Relaxed surfaces of Pd3AsS5 (P212121)

Miller indices refer to the conventional cell with roughly a = 16.9 Å, b = 5.7 Å, c = 6.9 Å. A slab's termination, or an adsorbate's site, needn't be the most stable one. Unless it was free, the lattice is the bulk crystal's, which may come from another functional.

A (001) slab with H added as an adsorbate (As4HPd12S20), relaxed in r2SCAN with the first 18 atoms held:
37
Lattice="5.6894 0 0 0 16.9959 0 0 0 19.31" pbc="T T F"
As 0.695 16.437 5.945
S 3.504 14.841 6.003
S 3.401 9.109 6.079
S 0.602 10.648 6.08
S 3.527 3.385 6.156
S 0.662 5.06 6.176
Pd 2.789 11.33 6.579
Pd 5.685 14.186 6.56
Pd 2.894 16.985 6.745
Pd 0.042 2.861 6.788
Pd 2.853 5.584 6.84
Pd 5.614 8.518 6.873
S 5 11.941 7.057
S 2.202 13.581 7.054
S 5.145 0.645 7.341
S 2.249 2.202 7.291
S 5.054 6.226 7.333
As 2.191 7.855 7.458
As 5.028 9.116 9.359
S 2.199 10.746 9.5
S 2.209 16.255 9.598
S 5.079 14.754 9.698
S 2.157 5.04 9.79
S 5.033 3.412 9.856
Pd 2.759 8.459 9.954
Pd 0.002 11.368 10.029
Pd 2.864 14.083 10.184
Pd 5.635 5.649 10.283
Pd 0.061 16.946 10.254
Pd 2.81 2.844 10.37
S 3.498 11.872 10.7
As 3.533 0.595 10.803
S 3.453 6.341 10.773
S 0.551 7.873 10.757
S 0.673 13.53 10.798
S 0.654 2.155 10.954
H 3.139 0.16 12.199

A (001) slab with H added as an adsorbate (As4HPd12S20), relaxed in r2SCAN with the first 18 atoms held:
37
Lattice="5.6894 0 0 0 16.9959 0 0 0 19.31" pbc="T T F"
As 0.695 16.437 5.945
S 3.504 14.841 6.003
S 3.401 9.109 6.079
S 0.602 10.648 6.08
S 3.527 3.385 6.156
S 0.662 5.06 6.176
Pd 2.789 11.33 6.579
Pd 5.685 14.186 6.56
Pd 2.894 16.985 6.745
Pd 0.042 2.861 6.788
Pd 2.853 5.584 6.84
Pd 5.614 8.518 6.873
S 5 11.941 7.057
S 2.202 13.581 7.054
S 5.145 0.645 7.341
S 2.249 2.202 7.291
S 5.054 6.226 7.333
As 2.191 7.855 7.458
H 2.532 16.544 8.498
As 5.005 9.106 9.36
S 2.166 10.737 9.499
S 2.123 5.035 9.742
S 5.032 14.763 9.706
S 5.013 3.396 9.784
Pd 2.735 8.448 9.949
S 2.21 16.278 9.902
Pd 5.658 11.358 10.027
Pd 5.601 5.642 10.238
Pd 2.842 14.062 10.208
Pd 2.815 2.804 10.303
Pd 5.67 16.988 10.261
S 3.415 6.319 10.739
S 0.524 7.856 10.748
S 3.464 11.851 10.705
S 0.627 13.519 10.795
S 0.625 2.174 10.889
As 3.554 0.65 11.141
